Relaxed point defects in Bi2CaSnO6 (R3)

Each is one defect in a periodic cell, named by the atoms that it adds and removes. Nearby atoms may have rearranged, and its site needn't be the most stable one. Unless it was free, the lattice is the bulk crystal's, which may come from another functional.

O in place of one Sn atom (Bi12Ca6O37Sn5, charge -1, atomic moments summing to 0.9 μB), loosely relaxed in r2SCAN:
60
Lattice="5.8901 -6.8013 -4.9359 -2.9451 8.5016 -4.9359 5.8901 6.8013 4.9359" pbc="T T T"
O 3.44 0.073 -8.33
O 3.565 3.003 -8.278
Ca 2.853 1.686 -6.608
O 4.488 5.22 -5.874
O 4.944 1.288 -5.789
O 2.219 3.778 -5.8
O 5.251 -1.444 -5.645
O 2.034 6.526 -5.55
Bi 5.933 3.386 -4.974
Bi 0.036 3.358 -4.841
Bi 2.813 8.478 -4.824
Sn 5.861 0.026 -4.307
Sn 3.009 5.096 -4.328
O 3.501 -3.42 -3.37
O 7.225 -1.218 -3.438
O 6.445 1.791 -3.441
O 4.276 3.772 -3.444
O 4.031 9.849 -3.36
O 4.064 -0.35 -3.316
O 0.524 1.73 -3.307
O 7.104 4.608 -3.349
O 1.261 4.653 -3.296
O 3.683 6.776 -3.306
O 1.379 8.579 -3.261
O 6.871 8.727 -3.309
Bi 5.962 -3.553 -2.634
Bi 8.799 1.784 -2.483
Bi 5.919 6.752 -2.5
Bi 0.064 6.936 -2.538
Bi 2.971 11.878 -2.455
Bi 3.017 1.458 -2.179
Ca 2.997 -1.824 -1.712
Ca 8.786 -1.633 -1.736
Ca 5.857 3.378 -1.723
Ca 3.043 8.511 -1.679
Ca 0.026 3.425 -1.64
O 4.775 1.55 -0.956
O 2.145 0.067 -0.865
O 8.042 0.323 -0.848
O 10.331 1.849 -0.822
O 7.913 2.995 -0.817
O 1.503 7.091 -0.837
O 5.062 8.026 -0.796
O 2.375 10.427 -0.771
O 4.49 12.015 -0.831
O 1.96 13.07 -0.836
O 5.286 5.333 -0.736
O 7.505 6.892 -0.724
O 2.141 3.081 -0.522
Bi 2.981 5.407 -0.109
Bi 0.056 -0.005 -0.025
Bi 8.853 5.064 -0.017
Sn 8.78 1.657 0.635
Sn 2.95 11.901 0.641
Sn 5.953 6.761 0.672
O 2.454 2.763 0.886
O 3.52 3.675 1.31
O 4.11 6.441 1.548
O 7.143 5.356 1.594
O 4.213 10.597 1.646

O in place of one Sn atom (Bi12Ca6O37Sn5, charge -3, atomic moments summing to 0.9 μB), loosely relaxed in r2SCAN:
60
Lattice="5.8901 -6.8013 -4.9359 -2.9451 8.5016 -4.9359 5.8901 6.8013 4.9359" pbc="T T T"
O 3.684 3.146 -8.377
Ca 2.85 1.779 -6.627
O 4.42 5.217 -6.01
O 5.217 -1.493 -5.808
O 4.846 1.236 -5.751
O 2.151 3.776 -5.849
O 1.994 6.42 -5.763
Bi 5.922 3.324 -5.027
Sn 5.843 -0.013 -4.381
Sn 2.977 5.089 -4.414
O 1.433 8.121 -3.658
O 4.293 3.77 -3.609
O 6.446 1.732 -3.493
O 0.393 1.895 -3.522
O 1.137 4.781 -3.49
O 4.007 9.702 -3.501
O 7.185 -1.239 -3.432
O 4.18 -0.642 -3.429
O 7.07 4.542 -3.42
O 3.739 6.719 -3.45
O 9.119 6.907 -3.353
O 3.258 -3.355 -3.295
O 6.937 8.908 -3.274
O 0.993 9.258 -2.822
Bi 5.72 -3.314 -2.6
Bi 8.95 1.817 -2.481
Bi -0.178 6.664 -2.532
Bi 5.924 6.722 -2.523
Ca 2.96 8.413 -1.861
Ca 8.83 -1.695 -1.812
Ca 5.715 3.277 -1.815
Ca 0.178 3.368 -1.803
Ca 2.905 -1.424 -1.693
O 1.409 6.961 -0.988
O 8.394 0.315 -0.899
O 4.97 7.966 -0.938
O 1.934 13.022 -0.863
O 10.379 2.079 -0.768
O 7.801 2.919 -0.845
O 2.128 3.461 -0.794
O 5.357 5.316 -0.831
O 7.49 6.967 -0.767
O 2.584 10.401 -0.795
O 1.906 0.269 -0.675
O 4.68 1.629 -0.687
O 4.512 12.295 -0.742
Bi 6.038 -0.022 -0.257
Bi 3.023 5.313 -0.055
Bi 5.822 10.298 -0.077
Bi 11.6 0.025 0.003
Bi 8.787 5.095 0.001
Bi 2.847 1.872 0.433
Sn 8.753 1.732 0.625
Sn 5.93 6.874 0.613
Sn 2.923 11.914 0.617
O 3.738 3.76 1.433
O 7.106 5.495 1.573
O 4.264 10.755 1.627
O 4.204 6.588 1.666
Bi 5.953 3.418 2.461

Ca in place of one O atom (Bi12Ca7O35Sn6, charge +2), loosely relaxed in r2SCAN:
60
Lattice="5.8901 -6.8013 -4.9359 -2.9451 8.5016 -4.9359 5.8901 6.8013 4.9359" pbc="T T T"
O 3.479 0.075 -8.312
O 4.11 3.023 -8.294
Bi 2.966 4.998 -7.45
Ca 3.02 1.65 -6.598
O 5 -1.386 -6.119
O 5.163 1.24 -5.85
O 2.311 3.716 -5.847
O 2.178 6.534 -5.805
O 4.522 5.252 -5.741
Bi 5.872 3.343 -4.918
Sn 6.048 -0.3 -4.687
Sn 2.956 5.113 -4.344
Bi 3.058 8.498 -4.266
Sn 8.817 5.1 -4.235
O 1.117 4.711 -3.506
O 3.951 -0.361 -3.424
O 6.499 1.786 -3.39
O 7.163 8.782 -3.365
O 3.604 -3.407 -3.287
O 0.558 1.727 -3.279
O 4.109 3.731 -3.346
O 7.044 4.773 -3.271
O 3.537 6.741 -3.159
O 1.254 9.029 -3.097
O 4.328 9.694 -2.998
Bi -0.028 6.834 -2.748
Bi 2.827 1.75 -2.534
Bi 8.842 1.718 -2.425
Bi 5.958 6.824 -2.409
Bi 2.974 11.886 -2.413
Ca 5.656 0.14 -2.039
Ca 2.954 -1.738 -1.678
Ca -0.017 3.417 -1.742
Ca 5.913 3.417 -1.713
Ca 8.921 -1.73 -1.637
Ca 2.903 8.473 -1.271
O 1.587 6.69 -1.226
O 8.015 0.243 -0.869
O 4.533 1.784 -0.859
O 10.371 1.834 -0.784
O 2.066 3.003 -0.823
O 4.511 12.01 -0.771
O 2.109 13.176 -0.823
O 2.333 0.267 -0.75
O 7.876 2.894 -0.68
O 5.245 5.318 -0.711
O 7.461 6.917 -0.718
O 4.993 7.991 -0.686
O 2.235 10.517 -0.711
Bi 3.135 5.023 -0.1
Bi 5.846 10.201 -0.054
Bi 0.045 0.001 -0.007
Bi 8.777 5.102 0.029
Sn 2.981 1.712 0.627
Sn 8.887 1.677 0.695
Sn 5.88 6.784 0.753
O 3.476 3.499 1.537
O 4.187 10.481 1.508
O 4.029 6.411 1.605
O 7.065 5.383 1.667

Ca in place of one O atom (Bi12Ca7O35Sn6, charge +4), loosely relaxed in r2SCAN:
60
Lattice="5.8901 -6.8013 -4.9359 -2.9451 8.5016 -4.9359 5.8901 6.8013 4.9359" pbc="T T T"
O 3.712 0.026 -8.512
O 4.005 3.21 -7.979
Ca 2.941 1.457 -7.156
O 4.775 1.181 -5.768
O 4.377 5.319 -5.774
O 1.747 5.559 -5.826
O 5.282 -1.518 -5.63
Bi 3.022 -1.728 -5.002
Bi 5.905 3.449 -4.999
Ca 2.538 2.054 -4.397
Sn 5.814 0.038 -4.238
Sn 2.995 5.222 -4.233
O 7.166 8.796 -3.699
O 4.15 3.682 -3.55
O 3.522 -3.329 -3.549
O 1.432 4.117 -3.549
O 6.977 4.848 -3.461
O 6.329 1.835 -3.371
O 4.154 9.749 -3.386
O 4.049 -0.356 -3.3
O 7.118 -1.245 -3.245
O 3.384 6.899 -3.239
O 0.844 1.415 -3.032
O 1.099 8.892 -2.933
Bi 5.995 -3.212 -2.681
Bi 8.745 1.722 -2.652
Bi 0.03 6.855 -2.385
Bi 5.753 6.945 -2.356
Bi 3.191 1.611 -1.8
Ca 0.083 3.324 -1.791
Ca 2.95 -1.734 -1.742
Ca 5.938 3.536 -1.739
Ca 8.812 -1.59 -1.524
Ca 2.883 8.567 -1.548
O 10.335 1.718 -1.053
O 8.035 3.086 -0.965
O 7.927 0.44 -0.92
O 4.482 12.001 -0.944
O 2.159 13.348 -0.916
O 5.237 5.493 -0.791
O 7.394 7.279 -0.781
O 2.251 10.602 -0.799
O 1.503 7.004 -0.66
O 4.9 8.173 -0.605
O 1.991 2.837 -0.463
O 2.654 0.167 -0.385
O 4.709 2.078 -0.294
Bi 5.721 10.391 -0.23
Bi 5.913 0.165 0.11
Bi 2.906 5.173 0.134
Sn 8.851 1.737 0.476
Sn 2.924 11.962 0.574
Sn 5.887 6.802 0.747
Sn 2.892 1.759 1.122
O 4.299 10.583 1.401
O 7.066 5.321 1.554
O 4.046 6.422 1.627
O 3.429 3.595 1.808
Bi 5.814 3.473 2.32
Bi 5.886 6.872 4.598

Ca in place of one O atom (Bi12Ca7O35Sn6, charge +3, atomic moments summing to 0.6 μB), loosely relaxed in r2SCAN:
60
Lattice="5.8901 -6.8013 -4.9359 -2.9451 8.5016 -4.9359 5.8901 6.8013 4.9359" pbc="T T T"
O 4.061 3.089 -8.352
O 3.539 0.076 -8.346
Ca 2.927 1.665 -6.67
O 5.001 -1.35 -6.089
O 5.048 1.366 -5.98
O 2.319 3.746 -5.866
O 2.184 6.532 -5.769
O 4.55 5.274 -5.684
Bi 5.843 3.45 -4.966
Sn 5.806 -0.027 -4.709
Sn 2.937 5.122 -4.326
Bi 3.012 8.501 -4.178
O 4.143 -0.44 -3.463
O 6.396 1.639 -3.474
O 1.104 4.708 -3.495
O 4.104 3.724 -3.353
O 7.13 8.719 -3.419
O 3.64 -3.442 -3.311
O 0.609 1.731 -3.278
O 7.047 4.731 -3.294
O 3.432 6.723 -3.06
O 1.229 9.042 -3.059
O 4.33 9.703 -2.97
Bi -0.036 6.81 -2.755
Bi 5.909 -3.486 -2.531
Bi 2.873 1.756 -2.529
Bi 8.901 1.701 -2.438
Bi 5.905 6.79 -2.397
Bi 3.001 11.869 -2.415
Ca 5.778 0.06 -1.947
Ca 2.983 -1.744 -1.686
Ca 0.016 3.443 -1.727
Ca 5.897 3.378 -1.73
Ca 8.96 -1.721 -1.612
Ca 2.883 8.463 -1.185
O 1.5 6.731 -1.047
O 8.018 0.255 -0.888
O 2.141 3.02 -0.872
O 4.569 1.724 -0.841
O 10.366 1.842 -0.819
O 7.448 6.861 -0.76
O 4.54 11.999 -0.78
O 2.147 13.179 -0.823
O 2.341 0.259 -0.742
O 7.873 2.903 -0.679
O 5.222 5.277 -0.684
O 4.997 7.97 -0.674
O 2.242 10.538 -0.732
Bi 0.062 -0.007 -0.055
Bi 3.122 5.047 -0.063
Bi 5.858 10.194 -0.055
Bi 8.758 5.016 -0.008
Sn 2.98 1.719 0.626
Sn 8.875 1.641 0.68
Sn 2.944 11.898 0.695
Sn 5.919 6.781 0.758
O 3.463 3.505 1.542
O 4.203 10.478 1.513
O 4.074 6.437 1.643
O 7.139 5.397 1.652

Ca in place of one O atom (Bi12Ca7O35Sn6, charge +1, atomic moments summing to 0.7 μB), loosely relaxed in r2SCAN:
60
Lattice="5.8901 -6.8013 -4.9359 -2.9451 8.5016 -4.9359 5.8901 6.8013 4.9359" pbc="T T T"
O 3.481 0.089 -8.341
O 4.137 3 -8.281
Bi 2.99 4.988 -7.475
Ca 3.061 1.672 -6.602
O 4.929 -1.358 -6.192
O 5.227 1.28 -5.916
O 2.332 3.734 -5.862
O 4.52 5.269 -5.785
O 2.187 6.553 -5.844
Bi 5.907 3.338 -4.894
Sn 5.98 -0.316 -4.752
Sn 2.975 5.112 -4.364
Bi 3.141 8.5 -4.354
O 1.137 4.711 -3.517
O 4.125 3.729 -3.382
O 7.224 8.864 -3.353
O 3.579 -3.352 -3.276
O 3.763 -0.282 -3.345
O 6.543 1.862 -3.334
O 7.068 4.794 -3.262
O 0.525 1.731 -3.24
O 3.564 6.751 -3.204
O 1.305 8.936 -3.142
O 4.364 9.656 -3.002
Bi -0.018 6.801 -2.808
Bi 2.773 1.738 -2.524
Bi 8.826 1.719 -2.412
Bi 5.995 6.822 -2.351
Bi 2.965 11.841 -2.432
Ca 5.605 0.17 -2.099
Ca 2.93 -1.748 -1.652
Ca 8.947 -1.741 -1.687
Ca -0.044 3.443 -1.745
Ca 5.867 3.441 -1.686
Ca 2.87 8.391 -1.308
O 1.581 6.563 -1.232
O 8.075 0.224 -0.866
O 4.496 1.775 -0.876
O 10.371 1.897 -0.763
O 2.12 13.135 -0.839
O 2.314 0.242 -0.724
O 1.959 2.955 -0.706
O 5.423 5.398 -0.722
O 7.497 7.044 -0.652
O 4.963 8.028 -0.668
O 2.272 10.464 -0.708
O 4.528 11.993 -0.744
O 7.82 2.884 -0.621
Bi 3.007 4.921 -0.086
Bi 5.831 10.183 -0.079
Bi 0.024 0.019 -0.021
Bi 8.677 5.146 0.068
Sn 3.009 1.655 0.647
Sn 8.913 1.718 0.713
Sn 2.939 11.892 0.693
Sn 5.838 6.8 0.775
O 4.2 10.474 1.494
O 3.616 3.384 1.578
O 7.023 5.378 1.692
O 4.039 6.463 1.659

Ca in place of one Bi atom (Bi11Ca7O36Sn6, charge -1), loosely relaxed in r2SCAN:
60
Lattice="5.8901 -6.8013 -4.9359 -2.9451 8.5016 -4.9359 5.8901 6.8013 4.9359" pbc="T T T"
Ca 2.95 1.7 -9.856
O 3.566 -0.023 -8.2
O 4.112 3.098 -8.204
Bi 3.002 5.069 -7.392
Ca 2.946 1.698 -6.69
O 5.263 -1.455 -5.709
O 4.968 1.236 -5.726
O 2.328 3.681 -5.728
O 4.51 5.278 -5.718
O 2.026 6.37 -5.698
Bi 2.957 -1.712 -4.914
Bi 0.013 3.389 -4.926
Bi 5.882 3.4 -4.907
Bi 2.921 8.496 -4.918
Sn 5.9 -0.007 -4.269
Sn 2.938 5.111 -4.272
O 3.488 -3.356 -3.377
O 7.054 4.695 -3.375
O 1.208 8.856 -3.356
O 4.075 9.8 -3.364
O 7.157 -1.335 -3.324
O 4.112 -0.421 -3.334
O 0.538 1.734 -3.346
O 6.399 1.758 -3.341
O 4.2 3.79 -3.337
O 1.153 4.655 -3.349
O 3.466 6.868 -3.337
O 7.032 8.822 -3.262
Bi -0.058 6.773 -2.452
Bi 5.896 6.859 -2.461
Bi 2.93 1.688 -2.434
Bi 8.858 1.678 -2.445
Ca 2.95 -1.691 -1.68
Ca 8.88 -1.695 -1.671
Ca -0.011 3.358 -1.684
Ca 5.897 3.405 -1.688
Ca 2.911 8.515 -1.696
O 2.218 0.309 -0.815
O 8.153 0.272 -0.801
O 10.398 1.748 -0.817
O 4.476 1.847 -0.793
O 2.045 2.996 -0.8
O 7.961 2.967 -0.805
O 5.248 5.366 -0.764
O 1.556 6.961 -0.761
O 7.43 6.968 -0.8
O 4.95 8.057 -0.79
O 2.28 10.519 -0.811
O 4.529 12.018 -0.803
O 2.129 13.237 -0.811
Bi 2.955 5.114 0.02
Sn 2.903 1.707 0.667
Sn 8.844 1.665 0.662
Sn 5.893 6.79 0.65
Sn 2.966 11.926 0.657
O 3.503 3.468 1.586
O 7.156 5.466 1.59
O 4.116 6.392 1.605
O 4.199 10.527 1.57
Bi 5.9 3.428 2.484

Ca in place of one Sn atom (Bi12Ca7O36Sn5, charge -2), loosely relaxed in r2SCAN:
60
Lattice="5.8901 -6.8013 -4.9359 -2.9451 8.5016 -4.9359 5.8901 6.8013 4.9359" pbc="T T T"
O 3.402 0.079 -8.281
O 3.772 3.065 -8.257
Bi 2.888 5.072 -7.416
Ca 2.906 1.692 -6.613
O 4.976 1.271 -5.753
O 4.482 5.232 -5.799
O 5.215 -1.45 -5.698
O 2.27 3.686 -5.721
O 1.987 6.354 -5.663
Bi 5.868 -6.742 -4.902
Bi 2.947 -1.71 -4.898
Bi 0 3.449 -4.916
Bi 5.929 3.366 -4.928
Bi 2.865 8.472 -4.937
Sn 5.893 -0.027 -4.304
Sn 2.982 5.09 -4.291
O 7.155 -1.342 -3.362
O 6.472 1.739 -3.415
O 0.512 1.804 -3.359
O 4.247 3.748 -3.387
O 7.083 4.624 -3.355
O 1.173 4.718 -3.365
O 4.027 9.776 -3.384
O 3.42 -3.376 -3.289
O 4.132 -0.455 -3.329
O 3.636 6.754 -3.304
O 1.333 8.544 -3.339
O 6.969 8.829 -3.281
Bi 0.033 6.796 -2.498
Bi 5.897 6.785 -2.464
Bi 8.903 1.721 -2.448
Bi 2.941 1.689 -2.345
Ca 2.919 -1.669 -1.669
Ca 8.828 -1.664 -1.697
Ca 0.048 3.428 -1.685
Ca 5.896 3.36 -1.704
Ca 2.974 8.455 -1.713
O 2.104 0.275 -0.874
O 4.597 1.707 -0.889
O 2.133 3.138 -0.889
O 8.227 0.331 -0.84
O 7.911 2.994 -0.765
O 1.516 6.929 -0.849
O 5.016 8.044 -0.825
O 2.346 10.447 -0.807
O 2.016 13.128 -0.8
O 10.384 1.941 -0.744
O 5.288 5.344 -0.748
O 7.469 6.933 -0.739
O 4.526 12.098 -0.727
Bi 3.01 5.058 0.016
Sn 2.952 11.913 0.645
Sn 8.77 1.698 0.671
Sn 5.904 6.829 0.673
Ca 2.93 1.702 0.82
O 3.704 3.686 1.611
O 7.111 5.457 1.611
O 4.224 10.617 1.615
O 4.138 6.55 1.656
Bi 5.865 3.444 2.464

Ca in place of one Sn atom (Bi12Ca7O36Sn5, charge -1, atomic moments summing to 0.9 μB), loosely relaxed in r2SCAN:
60
Lattice="5.8901 -6.8013 -4.9359 -2.9451 8.5016 -4.9359 5.8901 6.8013 4.9359" pbc="T T T"
O 3.463 0.077 -8.271
O 3.772 3.051 -8.245
Bi 2.872 5.032 -7.411
Ca 2.937 1.653 -6.588
O 5.077 1.252 -5.792
O 4.476 5.222 -5.809
O 5.224 -1.458 -5.676
O 2.274 3.663 -5.729
O 1.977 6.349 -5.66
Bi 5.864 -6.735 -4.899
Bi 2.953 -1.729 -4.899
Bi 0.003 3.45 -4.918
Bi 5.962 3.387 -4.928
Bi 2.863 8.453 -4.933
Sn 5.901 -0.029 -4.303
Sn 2.986 5.082 -4.297
O 7.177 -1.345 -3.367
O 6.501 1.734 -3.423
O 0.498 1.789 -3.371
O 4.255 3.741 -3.396
O 1.187 4.683 -3.371
O 4.025 9.776 -3.372
O 3.403 -3.374 -3.278
O 4.115 -0.386 -3.332
O 7.087 4.628 -3.343
O 3.63 6.772 -3.339
O 1.313 8.52 -3.327
O 6.963 8.806 -3.272
Bi 0.035 6.747 -2.53
Bi 5.882 6.835 -2.513
Bi 2.983 1.709 -2.368
Bi 8.873 1.759 -2.435
Ca 8.822 -1.658 -1.659
Ca 2.917 -1.635 -1.669
Ca 0.05 3.415 -1.679
Ca 5.88 3.377 -1.698
Ca 2.971 8.455 -1.711
O 2.083 0.341 -0.894
O 4.591 1.712 -0.896
O 2.171 3.241 -0.861
O 5.026 8.049 -0.852
O 8.209 0.343 -0.836
O 7.906 3.011 -0.76
O 1.614 6.804 -0.832
O 7.43 6.861 -0.78
O 2.362 10.439 -0.779
O 2.01 13.124 -0.782
O 10.384 1.935 -0.719
O 5.133 5.346 -0.747
O 4.523 12.121 -0.731
Bi 2.998 5.095 0.073
Sn 8.764 1.694 0.68
Sn 5.88 6.831 0.652
Sn 2.96 11.916 0.661
Ca 2.94 1.703 0.828
O 3.694 3.72 1.603
O 7.07 5.445 1.596
O 4.071 6.544 1.589
O 4.236 10.632 1.632
Bi 5.899 3.446 2.486

Bi in place of one O atom (Bi13Ca6O35Sn6, charge +1), loosely relaxed in r2SCAN:
60
Lattice="5.8901 -6.8013 -4.9359 -2.9451 8.5016 -4.9359 5.8901 6.8013 4.9359" pbc="T T T"
O 3.715 0.09 -8.366
O 4.121 2.97 -8.245
Bi 2.074 4.276 -7.305
Ca 3.18 1.497 -6.575
O 5.261 1.394 -5.85
O 4.372 5.966 -5.763
O 1.58 5.769 -5.687
O 5.238 -1.348 -5.642
O 2.782 3.35 -5.338
Bi 5.936 3.606 -4.966
Bi 2.798 8.464 -4.939
Bi 0.1 3.463 -4.777
Sn 2.984 5.132 -4.286
Sn 5.692 0.241 -4.235
O 3.736 -0.086 -3.532
O 6.407 2.043 -3.481
O 6.99 8.755 -3.516
O 4.01 9.63 -3.546
O 7.159 4.906 -3.422
O 4.464 4.189 -3.307
O 3.177 6.892 -3.293
O 1.23 8.85 -3.315
O 0.614 1.687 -3.196
O 1.307 4.55 -3.133
Bi 6.757 -2.057 -2.946
Bi 8.833 1.786 -2.655
Bi 5.852 6.819 -2.492
Bi 2.853 1.839 -2.433
Bi 0.277 6.718 -2.417
Ca 2.837 -1.669 -1.767
Ca 5.878 3.44 -1.702
Ca 2.958 8.52 -1.626
Ca 9.247 -1.512 -1.502
Ca -0.033 3.411 -1.531
O 7.986 0.358 -1.108
O 7.945 3.02 -0.98
O 10.303 1.772 -0.914
O 7.413 6.954 -0.9
O 2.41 13.225 -0.902
O 2.355 0.335 -0.819
O 5.294 5.419 -0.758
O 2.316 10.504 -0.75
O 4.636 11.882 -0.791
O 4.544 1.903 -0.695
O 5.012 8.144 -0.739
O 2.001 2.99 -0.603
O 1.673 6.865 -0.609
Bi 3.124 5.143 -0.073
Bi 8.711 5.113 -0.097
Bi 0.188 0.047 0.006
Sn 8.69 1.606 0.407
Sn 3.098 11.944 0.62
Sn 5.912 6.86 0.656
Sn 2.99 1.767 0.756
O 9.046 3.391 1.45
O 7.077 5.415 1.499
O 4.106 6.457 1.563
O 4.306 10.592 1.63
O 3.717 3.418 1.764
Bi 5.96 3.312 2.394

Bi in place of one O atom (Bi13Ca6O35Sn6, charge +3), loosely relaxed in r2SCAN:
60
Lattice="5.8901 -6.8013 -4.9359 -2.9451 8.5016 -4.9359 5.8901 6.8013 4.9359" pbc="T T T"
O 3.537 -0.007 -8.476
O 4.07 2.942 -8.269
Ca 3.065 1.351 -6.761
Bi 2.813 4.3 -6.365
O 5.219 -1.45 -5.659
O 4.995 1.274 -5.668
O 4.465 5.28 -5.322
O 1.778 5.837 -5.188
Bi 5.903 3.395 -4.796
Sn 5.841 0.074 -4.226
Bi 5.926 -3.23 -4.061
Sn 3.083 5.28 -3.664
O 4.02 9.845 -3.467
O 3.597 -3.341 -3.409
O 7.048 -1.389 -3.387
O 0.57 1.728 -3.416
O 7.097 4.699 -3.32
O 1.271 8.796 -3.314
O 4.118 -0.441 -3.242
O 6.46 1.746 -3.213
O 3.666 7.089 -3.157
O 7.082 8.938 -3.186
O 4.153 3.674 -3.12
O 1.472 4.901 -2.595
Bi 8.767 1.665 -2.45
Bi 5.979 6.892 -2.513
Bi 2.956 1.6 -2.395
Bi 0.173 6.752 -2.398
Ca -0.026 3.344 -1.965
Ca 8.716 -1.775 -1.678
Ca 3.03 -1.843 -1.626
Ca 5.889 3.44 -1.579
Ca 2.906 8.624 -1.622
O 4.45 11.815 -1.01
O 2.09 10.562 -0.865
O 2.065 13.224 -0.913
O 8.17 0.288 -0.815
O 10.408 1.875 -0.782
O 7.957 3.005 -0.773
O 5.155 5.499 -0.832
O 7.403 6.953 -0.776
O 4.982 8.215 -0.796
O 2.322 0.137 -0.729
O 4.514 1.808 -0.698
O 1.941 2.797 -0.721
O 1.58 7.032 -0.679
Bi 5.774 10.099 -0.15
Bi 0.097 -0.051 -0.113
Bi 2.947 5.143 -0.054
Bi 5.879 0.065 0.042
Bi 8.751 5.11 0.03
Sn 2.919 11.882 0.521
Sn 8.84 1.688 0.642
Sn 2.944 1.632 0.727
Sn 5.853 6.797 0.666
O 4.241 10.499 1.346
O 4.019 6.387 1.536
O 3.384 3.424 1.624
O 7.087 5.424 1.605
Bi 5.766 3.455 2.341

Bi in place of one O atom (Bi13Ca6O35Sn6, charge +5), loosely relaxed in r2SCAN:
60
Lattice="5.8901 -6.8013 -4.9359 -2.9451 8.5016 -4.9359 5.8901 6.8013 4.9359" pbc="T T T"
O 3.681 -0.034 -8.315
O 4.068 2.923 -8.299
Bi 2.43 4.344 -7.709
Ca 3.029 1.497 -6.604
O 5.224 1.453 -6.063
O 5.516 -1.215 -5.955
O 2.474 3.603 -5.72
O 1.898 6.345 -5.726
O 4.499 5.838 -5.395
Bi 5.798 3.62 -4.957
Sn 5.77 0.297 -4.549
Bi 2.662 8.692 -4.538
Sn 2.849 5.175 -4.245
O 6.224 2.012 -3.52
O 1.002 4.678 -3.5
O 6.996 4.882 -3.411
O 0.715 1.691 -3.301
O 4.043 3.859 -3.272
O 7.259 9.272 -3.256
O 4.155 9.693 -3.299
O 4.553 -0.576 -3.22
O 2.978 6.87 -3.053
O 1.209 9.208 -3.099
Bi -0.039 6.749 -2.82
Bi 8.902 1.548 -2.718
Bi 3.118 11.742 -2.465
Bi 2.943 1.822 -2.42
Bi 5.739 6.773 -2.402
Bi 6.441 -1.402 -1.986
Ca 2.898 -1.699 -1.771
Ca -0.054 3.431 -1.759
Ca 5.876 3.386 -1.75
Ca 9.31 -1.719 -1.498
Ca 2.752 8.411 -1.331
O 8.057 0.223 -1.036
O 10.321 1.747 -0.927
O 7.391 6.845 -0.899
O 4.602 11.845 -0.893
O 1.969 2.938 -0.847
O 7.887 3.027 -0.833
O 5.261 5.365 -0.802
O 2.192 10.547 -0.773
O 2.467 13.215 -0.832
O 2.372 0.256 -0.687
O 4.892 7.99 -0.664
O 4.488 2.009 -0.58
Bi 0.203 0.022 -0.148
Bi 8.723 4.937 -0.108
Bi 3.121 5.1 -0.087
Bi 5.898 10.105 -0.078
O 1.876 6.933 0.323
Sn 8.733 1.617 0.441
Sn 2.869 1.873 0.729
Sn 5.977 6.792 0.69
Sn 2.983 11.84 0.66
O 9.2 3.355 1.498
O 7.226 5.354 1.463
O 4.205 10.43 1.479
O 3.103 3.682 1.65
O 4.23 6.354 1.659

Bi in place of one O atom (Bi13Ca6O35Sn6, charge -1), loosely relaxed in r2SCAN:
60
Lattice="5.8901 -6.8013 -4.9359 -2.9451 8.5016 -4.9359 5.8901 6.8013 4.9359" pbc="T T T"
O 3.566 0.144 -8.401
O 4.137 3.025 -8.387
Bi 2.646 4.662 -7.291
Ca 3.025 1.603 -6.625
O 4.837 -1.061 -6.13
O 5.18 1.697 -6.078
O 4.355 5.169 -5.74
O 1.798 6.127 -5.545
O 2.342 3.295 -5.216
Bi 5.981 3.573 -4.966
Bi 3.073 8.467 -4.891
Bi 0.048 3.318 -4.822
Sn 5.608 0.312 -4.691
Sn 2.935 5.052 -4.197
O 3.684 -0.058 -3.771
O 6.389 1.946 -3.591
O 3.404 -3.302 -3.376
O 1.328 8.872 -3.41
O 7.171 4.868 -3.267
O 3.496 6.845 -3.344
O 4.177 9.684 -3.251
O 0.489 1.732 -3.208
O 4.257 3.87 -3.227
O 1.132 4.69 -3.197
O 7.231 8.997 -3.19
Bi 6.67 -1.29 -2.916
Bi 0.125 6.802 -2.83
Bi 2.868 1.866 -2.566
Bi 3.135 11.831 -2.464
Bi 8.915 1.57 -2.355
Bi 5.909 6.776 -2.396
Ca 2.993 -1.62 -1.771
Ca 5.906 3.349 -1.737
Ca 2.923 8.449 -1.634
Ca 9.074 -1.912 -1.511
Ca -0.072 3.625 -1.53
O 1.442 6.843 -1.07
O 2.236 0.32 -0.853
O 4.491 1.772 -0.899
O 7.789 2.691 -0.758
O 5.433 5.352 -0.769
O 7.442 7 -0.758
O 2.399 10.472 -0.77
O 4.64 12.03 -0.787
O 2.272 13.135 -0.835
O 10.389 1.983 -0.746
O 2.036 3.049 -0.743
O 4.943 8.013 -0.68
O 8.467 0.101 -0.604
Bi 8.645 5.153 -0.109
Bi 0.075 0.049 -0.043
Bi 2.98 5.036 0.014
Sn 3.013 1.706 0.596
Sn 8.869 1.669 0.717
Sn 5.873 6.786 0.737
Sn 3.065 11.91 0.671
O 3.653 3.404 1.565
O 7.115 5.427 1.607
O 4.189 10.511 1.647
O 4.177 6.335 1.739
